Relaxed structures from a DFT study of these cases:
- bis(tert-butylimido)bis(dimethylamido)molybdenum adsorbed on a full inhibitor layer of trimethoxy(propyl)silane (bound by Si(nPr)(OMe)3 → SiC5H13O2* + CH3O*; 1.7 per nm²) on bare TiN(100)
- the reaction [CH3O]* + Mo(NtBu)2(NMe2)2 → NMe2* + [CH3O]Mo(NtBu)2(NMe2) (Mo(NtBu)2(NMe2)2 = bis(tert-butylimido)bis(dimethylamido)molybdenum) at a full inhibitor layer of trimethoxy(propyl)silane (bound by Si(nPr)(OMe)3 → SiC5H13O2* + CH3O*; 1.7 per nm²) on bare TiN(100)
- the reaction Mo(NtBu)2(NMe2)2 → Mo(NtBu)2(NMe2)* + NMe2* (Mo(NtBu)2(NMe2)2 = bis(tert-butylimido)bis(dimethylamido)molybdenum) at a full inhibitor layer of trimethoxy(propyl)silane (bound by Si(nPr)(OMe)3 → SiC5H13O2* + CH3O*; 1.7 per nm²) on bare TiN(100)
- bis(tert-butylimido)bis(dimethylamido)molybdenum adsorbed on a full inhibitor layer of trimethoxy(propyl)silane (bound by Si(nPr)(OMe)3 → SiC5H13O2* + CH3O*; 1.7 per nm²), less one molecule per cell, on bare TiN(100)
- the reaction [CH3O]* + Mo(NtBu)2(NMe2)2 → NMe2* + [CH3O]Mo(NtBu)2(NMe2) (Mo(NtBu)2(NMe2)2 = bis(tert-butylimido)bis(dimethylamido)molybdenum) at a full inhibitor layer of trimethoxy(propyl)silane (bound by Si(nPr)(OMe)3 → SiC5H13O2* + CH3O*; 1.7 per nm²), less one molecule per cell, on bare TiN(100)
- the reaction Mo(NtBu)2(NMe2)2 → Mo(NtBu)2(NMe2)* + NMe2* (Mo(NtBu)2(NMe2)2 = bis(tert-butylimido)bis(dimethylamido)molybdenum) at a full inhibitor layer of trimethoxy(propyl)silane (bound by Si(nPr)(OMe)3 → SiC5H13O2* + CH3O*; 1.7 per nm²), less one molecule per cell, on bare TiN(100)

They can include metastable forms and reference structures, such as a clean host or a free molecule. Learned potentials proposed many of the starting structures, and made any amorphous part.

A slab (C24H62MoN84O6Si2Ti80), relaxed in r2SCAN+rVV10 with the first 80 atoms held:
259
Lattice="13.3585 0 0 0 13.3585 0 0 0 30" pbc="T T F"
N 0 0 6
N 6.679 0 6
Ti 4.676 0.668 6
Ti 11.355 0.668 6
N 2.672 1.336 6
N 9.351 1.336 6
Ti 0.668 2.004 6
Ti 7.347 2.004 6
N 5.343 2.672 6
N 12.023 2.672 6
Ti 3.34 3.34 6
Ti 10.019 3.34 6
N 1.336 4.008 6
N 8.015 4.008 6
Ti 6.011 4.676 6
Ti 12.691 4.676 6
N 4.008 5.343 6
N 10.687 5.343 6
Ti 2.004 6.011 6
Ti 8.683 6.011 6
N 0 6.679 6
N 6.679 6.679 6
Ti 4.676 7.347 6
Ti 11.355 7.347 6
N 2.672 8.015 6
N 9.351 8.015 6
Ti 0.668 8.683 6
Ti 7.347 8.683 6
N 5.343 9.351 6
N 12.023 9.351 6
Ti 3.34 10.019 6
Ti 10.019 10.019 6
N 1.336 10.687 6
N 8.015 10.687 6
Ti 6.011 11.355 6
Ti 12.691 11.355 6
N 4.008 12.023 6
N 10.687 12.023 6
Ti 2.004 12.691 6
Ti 8.683 12.691 6
Ti 0 0 8.112
Ti 6.679 0 8.112
N 4.676 0.668 8.112
N 11.355 0.668 8.112
Ti 2.672 1.336 8.112
Ti 9.351 1.336 8.112
N 0.668 2.004 8.112
N 7.347 2.004 8.112
Ti 5.343 2.672 8.112
Ti 12.023 2.672 8.112
N 3.34 3.34 8.112
N 10.019 3.34 8.112
Ti 1.336 4.008 8.112
Ti 8.015 4.008 8.112
N 6.011 4.676 8.112
N 12.691 4.676 8.112
Ti 4.008 5.343 8.112
Ti 10.687 5.343 8.112
N 2.004 6.011 8.112
N 8.683 6.011 8.112
Ti 0 6.679 8.112
Ti 6.679 6.679 8.112
N 4.676 7.347 8.112
N 11.355 7.347 8.112
Ti 2.672 8.015 8.112
Ti 9.351 8.015 8.112
N 0.668 8.683 8.112
N 7.347 8.683 8.112
Ti 5.343 9.351 8.112
Ti 12.023 9.351 8.112
N 3.34 10.019 8.112
N 10.019 10.019 8.112
Ti 1.336 10.687 8.112
Ti 8.015 10.687 8.112
N 6.011 11.355 8.112
N 12.691 11.355 8.112
Ti 4.008 12.023 8.112
Ti 10.687 12.023 8.112
N 2.004 12.691 8.112
N 8.683 12.691 8.112
N 6.682 0.011 10.226
Ti 11.372 0.627 10.214
Ti 4.653 0.678 10.226
N 9.357 1.336 10.231
Ti 0.678 1.959 10.219
Ti 7.336 2.017 10.196
N 12.036 2.659 10.234
Ti 10.024 3.337 10.218
Ti 3.364 3.355 10.23
N 1.341 3.997 10.24
N 8.006 4.005 10.222
Ti 5.982 4.675 10.221
Ti 12.701 4.689 10.222
N 10.693 5.346 10.219
Ti 2.006 6.019 10.228
Ti 8.682 6.003 10.217
N 6.668 6.682 10.225
Ti 4.654 7.33 10.212
Ti 11.362 7.348 10.232
N 2.667 8.025 10.237
N 9.357 8.023 10.22
Ti 7.35 8.685 10.209
N 5.333 9.352 10.224
Ti 3.31 10.042 10.214
Ti 10.048 10.048 10.195
N 8.012 10.691 10.211
Ti 5.988 11.378 10.193
N 4.002 12.026 10.24
Ti 8.708 12.691 10.186
N 2.666 1.319 10.29
N 5.345 2.673 10.253
N 4 5.348 10.268
N 0.008 6.689 10.251
Ti 0.665 8.709 10.264
N 12.027 9.361 10.258
N 1.33 10.683 10.256
Ti 12.709 11.37 10.254
N 10.696 12.024 10.273
Ti 1.996 12.652 10.335
N 0.009 13.353 10.268
Ti 9.445 1.319 12.205
Ti 12.047 2.682 12.217
Ti 1.355 3.99 12.224
Ti 8.057 4.107 12.209
Ti 10.667 5.249 12.195
Ti 6.654 6.686 12.206
Ti 2.676 8.02 12.243
Ti 9.239 8.041 12.195
Ti 5.378 9.372 12.208
Ti 8.025 10.686 12.188
Ti 6.667 13.287 12.203
N 4.717 0.689 12.314
Ti 2.674 1.327 12.344
N 0.671 2.011 12.327
Ti 5.247 2.732 12.309
N 6.029 4.696 12.34
Ti 0.083 6.615 12.289
N 4.681 7.379 12.33
Ti 12.033 9.474 12.272
N 3.371 10.007 12.305
N 9.999 10.002 12.28
N 6.049 11.363 12.278
N 8.657 12.714 12.265
N 11.348 0.669 12.392
N 3.328 3.332 12.402
N 10.027 3.333 12.37
N 12.692 4.657 12.382
N 1.993 6.016 12.377
N 8.682 6.023 12.369
N 0.648 8.681 12.363
N 7.335 8.692 12.388
N 12.671 11.354 12.399
Ti 4.043 12.033 12.382
N 2.007 12.656 12.419
Ti 3.991 5.39 12.518
Ti 10.597 12.015 12.524
Ti 13.31 13.344 12.455
N 11.296 7.334 12.609
N 7.418 2.009 12.69
Ti 1.423 10.681 12.675
Si 11.423 7.328 14.304
Si 7.321 2.245 14.374
O 4.073 5.539 14.407
H 5.846 10.416 14.401
O 10.128 11.848 14.357
O 5.716 2.67 14.499
O 12.974 6.733 14.533
H 1.529 8.004 14.488
H 8.775 10.293 14.519
N 4.332 11.879 14.497
H 8.086 11.952 14.532
N 0.155 0.086 14.601
N 1.736 10.76 14.604
H 6.285 12.612 14.597
Mo 2.261 12.703 14.647
H 5.01 0.492 14.667
H 8.439 4.482 14.675
H 3.273 8.376 14.66
O 11.31 8.921 14.722
H 4.187 9.796 14.672
H 12.373 1.863 14.815
H 0.789 2.102 14.805
H 8.197 6.452 14.768
C 8.945 11.344 14.847
H 10.529 3.488 14.897
H 5.366 7.087 14.864
C 4.876 10.596 14.904
H 12.588 11.601 14.979
C 5.281 12.852 14.979
C 13.348 1.438 15.128
H 6.009 5.446 15.123
H 8.769 8.052 15.091
O 7.707 0.867 15.164
C 8.388 3.53 15.218
C 5.094 6.062 15.181
C 2.299 8.381 15.16
H 9.901 1.948 15.35
H 12.876 4.796 15.289
H 10.232 5.387 15.295
H 1.12 5.579 15.293
C 12.642 12.597 15.408
H 11.629 13.008 15.449
H 4.216 3.669 15.455
C 0.053 5.736 15.459
C 10.242 6.465 15.453
C 8.804 7.022 15.472
H 13.174 9.322 15.482
C 9.807 3.017 15.57
C 4.889 2.835 15.652
C 1.873 9.762 15.702
H 4.315 1.923 15.808
H 8.93 11.322 15.945
H 2.391 7.667 15.982
C 10.949 9.382 16.032
H 5.104 10.569 15.974
H 7.845 3.793 16.138
H 11.173 10.444 16.081
H 5.353 12.822 16.074
N 2.524 0.168 16.209
H 13.338 1.417 16.224
H 4.799 6.117 16.24
H 9.885 9.234 16.196
C 0.491 9.548 16.292
H 10.695 6.594 16.448
H 13.029 12.521 16.432
C 7.917 0.657 16.547
H 5.501 3.051 16.535
H 13.252 6.075 16.485
H 8.975 0.453 16.73
H 7.144 7.374 16.827
H 11.507 8.854 16.805
H 0.151 10.44 16.817
H 3.129 11.192 16.792
C 8.163 6.983 16.853
C 2.789 10.164 16.889
H 7.332 13.15 16.865
C 10.216 3.254 17.019
H 0.506 8.713 17.002
H 3.655 9.509 16.975
H 7.612 1.52 17.148
H 3.072 2.736 17.215
H 11.226 2.879 17.202
H 8.122 5.959 17.232
H 1.341 2.43 17.293
H 10.199 4.317 17.27
C 2.548 0.635 17.58
H 8.735 7.577 17.571
H 4.719 0.826 17.701
C 2.305 2.149 17.714
H 9.543 2.745 17.711
H 2.235 10.083 17.827
H 0.466 0.222 18.059
C 3.912 0.306 18.217
H 4.108 12.592 18.174
H 1.542 12.196 18.282
C 1.458 13.276 18.394
H 2.307 2.424 18.772
H 3.918 0.617 19.265
H 1.552 0.171 19.454

A slab (C12H32N80O6Si2Ti80), relaxed in r2SCAN+rVV10 with the first 80 atoms held:
212
Lattice="13.3585 0 0 0 13.3585 0 0 0 25" pbc="T T F"
N 0 0 6
N 6.679 0 6
Ti 4.676 0.668 6
Ti 11.355 0.668 6
N 2.672 1.336 6
N 9.351 1.336 6
Ti 0.668 2.004 6
Ti 7.347 2.004 6
N 5.343 2.672 6
N 12.023 2.672 6
Ti 3.34 3.34 6
Ti 10.019 3.34 6
N 1.336 4.008 6
N 8.015 4.008 6
Ti 6.011 4.676 6
Ti 12.691 4.676 6
N 4.008 5.343 6
N 10.687 5.343 6
Ti 2.004 6.011 6
Ti 8.683 6.011 6
N 0 6.679 6
N 6.679 6.679 6
Ti 4.676 7.347 6
Ti 11.355 7.347 6
N 2.672 8.015 6
N 9.351 8.015 6
Ti 0.668 8.683 6
Ti 7.347 8.683 6
N 5.343 9.351 6
N 12.023 9.351 6
Ti 3.34 10.019 6
Ti 10.019 10.019 6
N 1.336 10.687 6
N 8.015 10.687 6
Ti 6.011 11.355 6
Ti 12.691 11.355 6
N 4.008 12.023 6
N 10.687 12.023 6
Ti 2.004 12.691 6
Ti 8.683 12.691 6
Ti 0 0 8.112
Ti 6.679 0 8.112
N 4.676 0.668 8.112
N 11.355 0.668 8.112
Ti 2.672 1.336 8.112
Ti 9.351 1.336 8.112
N 0.668 2.004 8.112
N 7.347 2.004 8.112
Ti 5.343 2.672 8.112
Ti 12.023 2.672 8.112
N 3.34 3.34 8.112
N 10.019 3.34 8.112
Ti 1.336 4.008 8.112
Ti 8.015 4.008 8.112
N 6.011 4.676 8.112
N 12.691 4.676 8.112
Ti 4.008 5.343 8.112
Ti 10.687 5.343 8.112
N 2.004 6.011 8.112
N 8.683 6.011 8.112
Ti 0 6.679 8.112
Ti 6.679 6.679 8.112
N 4.676 7.347 8.112
N 11.355 7.347 8.112
Ti 2.672 8.015 8.112
Ti 9.351 8.015 8.112
N 0.668 8.683 8.112
N 7.347 8.683 8.112
Ti 5.343 9.351 8.112
Ti 12.023 9.351 8.112
N 3.34 10.019 8.112
N 10.019 10.019 8.112
Ti 1.336 10.687 8.112
Ti 8.015 10.687 8.112
N 6.011 11.355 8.112
N 12.691 11.355 8.112
Ti 4.008 12.023 8.112
Ti 10.687 12.023 8.112
N 2.004 12.691 8.112
N 8.683 12.691 8.112
N 6.687 0.005 10.244
Ti 11.343 0.639 10.207
Ti 4.689 0.679 10.236
N 2.67 1.34 10.238
N 9.343 1.337 10.241
Ti 0.664 2.004 10.202
Ti 7.335 1.996 10.17
N 5.347 2.669 10.245
N 12.027 2.669 10.236
Ti 10.02 3.333 10.228
Ti 3.362 3.357 10.223
N 1.339 4.006 10.234
N 8.004 3.998 10.246
Ti 5.98 4.667 10.222
Ti 12.694 4.704 10.223
N 10.69 5.35 10.24
Ti 2.016 6.01 10.215
Ti 8.685 6.008 10.231
N 0.006 6.681 10.237
N 6.676 6.676 10.232
Ti 4.67 7.318 10.2
Ti 11.361 7.354 10.177
N 2.672 8.017 10.235
N 9.359 8.02 10.244
Ti 0.644 8.673 10.24
Ti 7.351 8.683 10.213
N 5.345 9.347 10.236
N 12.02 9.349 10.247
Ti 3.345 10.014 10.206
Ti 10.047 10.037 10.226
N 1.332 10.684 10.238
N 8.019 10.686 10.236
Ti 12.666 11.35 10.225
Ti 6.013 11.38 10.234
N 4.005 12.024 10.233
Ti 2.003 12.686 10.207
Ti 8.694 12.693 10.222
N 0 13.357 10.235
N 4.004 5.343 10.265
N 10.684 12.023 10.266
Ti 2.645 1.306 12.218
Ti 9.447 1.322 12.233
Ti 12.049 2.687 12.217
Ti 1.353 3.982 12.219
Ti 8.042 4.087 12.228
Ti 10.663 5.258 12.225
Ti 6.658 6.672 12.217
Ti 2.689 8.036 12.221
Ti 9.249 8.022 12.233
Ti 5.36 9.369 12.224
Ti 1.367 10.686 12.219
Ti 8.038 10.682 12.222
Ti 3.983 12.017 12.22
Ti 13.341 13.347 12.225
Ti 5.213 2.734 12.289
N 6.018 4.681 12.34
Ti 0.124 6.632 12.274
N 4.68 7.37 12.335
Ti 12.045 9.482 12.294
N 10.008 10.006 12.349
N 8.678 12.696 12.333
Ti 6.639 13.225 12.289
N 4.662 0.661 12.37
N 11.367 0.684 12.359
N 0.667 1.997 12.382
N 3.315 3.328 12.375
N 10.027 3.338 12.397
N 12.698 4.669 12.378
N 2.009 6.017 12.369
N 8.674 6.009 12.399
N 0.677 8.693 12.361
N 7.34 8.68 12.398
N 3.341 10.018 12.388
N 6.004 11.338 12.408
N 12.709 11.365 12.374
N 2 12.688 12.388
Ti 3.988 5.385 12.518
Ti 10.661 12.033 12.53
N 7.398 2.033 12.748
N 11.3 7.309 12.729
Si 6.99 1.834 14.375
O 4.08 5.454 14.416
Si 11.719 7.451 14.362
O 10.592 12.02 14.419
O 6.752 0.181 14.507
O 5.519 2.604 14.504
O 13.246 6.782 14.518
O 11.935 9.097 14.521
H 9.97 2.007 14.616
H 8.706 7.057 14.745
H 8.618 11.576 14.843
H 5.473 6.898 14.917
H 13.184 4.789 15.111
H 6.03 5.212 15.06
H 1.405 5.616 15.227
C 5.155 5.872 15.185
C 9.645 11.399 15.215
H 3.859 1.627 15.259
H 0.442 9.542 15.3
H 9.803 10.312 15.251
H 4.946 12.908 15.299
H 3.9 3.406 15.436
C 0.328 5.725 15.374
H 12.554 10.832 15.382
H 6.297 11.756 15.396
C 4.491 2.492 15.485
C 12.746 9.764 15.487
C 6.021 12.808 15.481
H 9.457 0.673 15.627
C 9.537 1.762 15.597
H 8.234 3.5 15.639
H 10.604 5.674 15.602
C 8.151 2.406 15.706
C 10.62 6.77 15.7
C 9.184 7.306 15.702
H 9.196 8.398 15.769
H 9.682 11.782 16.247
H 4.897 5.885 16.255
H 0.121 5.973 16.417
H 11.493 1.772 16.535
H 4.927 2.375 16.481
H 12.478 9.437 16.496
H 6.259 13.165 16.488
H 10.648 3.326 16.611
H 7.714 2.202 16.694
C 10.515 2.241 16.663
H 11.093 6.968 16.673
H 8.295 5.644 16.774
C 8.339 6.735 16.834
H 7.316 7.113 16.795
H 10.152 2 17.665
H 8.76 6.997 17.808

A slab (C24H62MoN84O6Si2Ti80, net moment 0.6 μB), relaxed in r2SCAN+rVV10 with the first 80 atoms held:
259
Lattice="13.3585 0 0 0 13.3585 0 0 0 30" pbc="T T F"
N 0 0 6
N 6.679 0 6
Ti 4.676 0.668 6
Ti 11.355 0.668 6
N 2.672 1.336 6
N 9.351 1.336 6
Ti 0.668 2.004 6
Ti 7.347 2.004 6
N 5.343 2.672 6
N 12.023 2.672 6
Ti 3.34 3.34 6
Ti 10.019 3.34 6
N 1.336 4.008 6
N 8.015 4.008 6
Ti 6.011 4.676 6
Ti 12.691 4.676 6
N 4.008 5.343 6
N 10.687 5.343 6
Ti 2.004 6.011 6
Ti 8.683 6.011 6
N 0 6.679 6
N 6.679 6.679 6
Ti 4.676 7.347 6
Ti 11.355 7.347 6
N 2.672 8.015 6
N 9.351 8.015 6
Ti 0.668 8.683 6
Ti 7.347 8.683 6
N 5.343 9.351 6
N 12.023 9.351 6
Ti 3.34 10.019 6
Ti 10.019 10.019 6
N 1.336 10.687 6
N 8.015 10.687 6
Ti 6.011 11.355 6
Ti 12.691 11.355 6
N 4.008 12.023 6
N 10.687 12.023 6
Ti 2.004 12.691 6
Ti 8.683 12.691 6
Ti 0 0 8.112
Ti 6.679 0 8.112
N 4.676 0.668 8.112
N 11.355 0.668 8.112
Ti 2.672 1.336 8.112
Ti 9.351 1.336 8.112
N 0.668 2.004 8.112
N 7.347 2.004 8.112
Ti 5.343 2.672 8.112
Ti 12.023 2.672 8.112
N 3.34 3.34 8.112
N 10.019 3.34 8.112
Ti 1.336 4.008 8.112
Ti 8.015 4.008 8.112
N 6.011 4.676 8.112
N 12.691 4.676 8.112
Ti 4.008 5.343 8.112
Ti 10.687 5.343 8.112
N 2.004 6.011 8.112
N 8.683 6.011 8.112
Ti 0 6.679 8.112
Ti 6.679 6.679 8.112
N 4.676 7.347 8.112
N 11.355 7.347 8.112
Ti 2.672 8.015 8.112
Ti 9.351 8.015 8.112
N 0.668 8.683 8.112
N 7.347 8.683 8.112
Ti 5.343 9.351 8.112
Ti 12.023 9.351 8.112
N 3.34 10.019 8.112
N 10.019 10.019 8.112
Ti 1.336 10.687 8.112
Ti 8.015 10.687 8.112
N 6.011 11.355 8.112
N 12.691 11.355 8.112
Ti 4.008 12.023 8.112
Ti 10.687 12.023 8.112
N 2.004 12.691 8.112
N 8.683 12.691 8.112
N 6.682 0.011 10.225
Ti 11.373 0.626 10.221
Ti 4.653 0.681 10.227
N 9.355 1.336 10.231
Ti 0.68 1.959 10.222
Ti 7.335 2.016 10.192
N 12.035 2.658 10.234
Ti 10.024 3.336 10.218
Ti 3.363 3.355 10.231
N 1.341 3.996 10.239
N 8.006 4.004 10.223
Ti 5.982 4.673 10.221
Ti 12.701 4.688 10.222
N 10.693 5.345 10.219
Ti 2.006 6.018 10.227
Ti 8.682 6.002 10.217
N 6.668 6.682 10.225
Ti 4.653 7.329 10.211
Ti 11.362 7.348 10.232
N 2.666 8.024 10.236
N 9.357 8.023 10.221
Ti 7.35 8.684 10.209
N 5.332 9.35 10.224
Ti 3.307 10.039 10.214
Ti 10.048 10.049 10.198
N 8.012 10.691 10.209
Ti 5.99 11.377 10.194
N 4.002 12.027 10.236
Ti 8.706 12.692 10.187
N 2.666 1.318 10.283
N 5.344 2.673 10.254
N 4 5.347 10.268
N 0.008 6.689 10.252
Ti 0.665 8.713 10.266
N 12.026 9.36 10.259
N 1.329 10.684 10.252
Ti 12.71 11.367 10.258
N 10.696 12.024 10.274
Ti 1.992 12.651 10.315
N 0.009 13.352 10.269
Ti 9.444 1.319 12.208
Ti 12.046 2.683 12.218
Ti 1.355 3.989 12.224
Ti 8.056 4.106 12.21
Ti 10.666 5.248 12.195
Ti 6.653 6.685 12.206
Ti 2.677 8.022 12.243
Ti 9.237 8.041 12.195
Ti 5.379 9.368 12.208
Ti 8.02 10.689 12.188
Ti 6.665 13.289 12.204
N 4.708 0.686 12.313
Ti 2.677 1.326 12.335
N 0.672 2.01 12.325
Ti 5.246 2.732 12.312
N 6.029 4.695 12.34
Ti 0.083 6.613 12.289
N 4.68 7.379 12.33
Ti 12.035 9.476 12.275
N 3.369 10.006 12.302
N 9.998 10.002 12.281
N 6.044 11.363 12.283
Ti 4.056 12.019 12.348
N 8.655 12.714 12.266
N 11.347 0.67 12.397
N 3.327 3.332 12.402
N 10.025 3.333 12.369
N 12.692 4.657 12.382
N 1.993 6.016 12.375
N 8.682 6.023 12.368
N 0.649 8.685 12.367
N 7.335 8.691 12.388
N 12.673 11.354 12.403
N 2.017 12.654 12.444
Ti 13.302 13.35 12.44
Ti 3.991 5.389 12.518
Ti 10.595 12.015 12.527
N 11.296 7.333 12.606
N 7.415 2.007 12.702
Ti 1.426 10.681 12.726
Si 11.423 7.331 14.301
Si 7.317 2.252 14.385
O 4.075 5.535 14.406
H 5.816 10.452 14.415
O 10.129 11.852 14.361
O 5.712 2.679 14.513
O 12.971 6.731 14.532
H 1.542 7.985 14.49
H 8.755 10.314 14.521
N 4.315 11.928 14.483
H 8.088 11.982 14.545
N 0.171 0.134 14.597
H 5.002 0.536 14.64
N 1.738 10.734 14.617
H 6.274 12.65 14.569
H 8.439 4.49 14.67
H 3.282 8.367 14.685
O 11.318 8.927 14.711
H 4.152 9.847 14.683
Mo 2.248 12.725 14.714
H 12.394 1.918 14.797
H 0.811 2.147 14.8
H 8.196 6.461 14.766
H 10.529 3.498 14.899
H 5.365 7.084 14.865
C 4.845 10.644 14.91
C 8.94 11.361 14.853
H 12.598 11.649 14.982
C 5.271 12.896 14.954
C 0.006 1.487 15.118
H 6.011 5.444 15.121
H 8.767 8.062 15.08
O 7.704 0.88 15.185
C 8.387 3.541 15.219
C 5.095 6.058 15.181
C 2.303 8.361 15.174
H 12.864 4.795 15.291
H 10.229 5.398 15.3
H 1.112 5.571 15.294
H 9.9 1.958 15.353
C 12.644 12.649 15.401
H 11.631 13.06 15.421
H 4.204 3.663 15.475
C 0.045 5.733 15.459
C 10.24 6.477 15.452
C 8.802 7.035 15.467
H 13.173 9.306 15.493
C 9.806 3.028 15.572
C 4.893 2.843 15.675
C 1.871 9.739 15.717
H 4.337 1.923 15.85
H 2.389 7.64 15.992
C 10.949 9.397 16.015
H 5.066 10.633 15.982
H 8.931 11.332 15.951
H 5.352 12.871 16.049
H 7.846 3.812 16.138
H 11.178 10.457 16.061
H 13.347 1.468 16.215
H 4.801 6.112 16.24
H 9.882 9.255 16.171
N 2.487 0.129 16.301
C 0.487 9.535 16.305
H 10.691 6.61 16.448
H 13.015 12.584 16.432
H 5.512 3.081 16.547
H 13.246 6.075 16.485
C 7.91 0.672 16.568
H 8.969 0.476 16.756
C 8.16 7.004 16.847
H 7.141 7.396 16.818
H 11.497 8.868 16.796
H 0.151 10.437 16.817
H 3.092 11.172 16.841
C 2.787 10.13 16.908
H 7.331 13.161 16.885
C 10.214 3.268 17.021
H 0.492 8.709 17.026
H 3.674 9.502 16.968
H 7.597 1.533 17.168
H 11.224 2.892 17.206
H 8.117 5.982 17.232
H 3.051 2.665 17.283
H 10.197 4.33 17.271
H 1.32 2.374 17.417
H 8.732 7.601 17.563
C 2.525 0.577 17.676
H 9.54 2.759 17.713
H 4.694 0.766 17.765
C 2.294 2.091 17.813
H 2.243 10.002 17.846
H 0.445 0.16 18.153
H 4.093 12.524 18.225
C 3.897 0.237 18.288
H 1.524 12.136 18.38
C 1.437 13.216 18.49
H 2.33 2.374 18.868
H 3.92 0.533 19.34
H 1.529 0.113 19.549
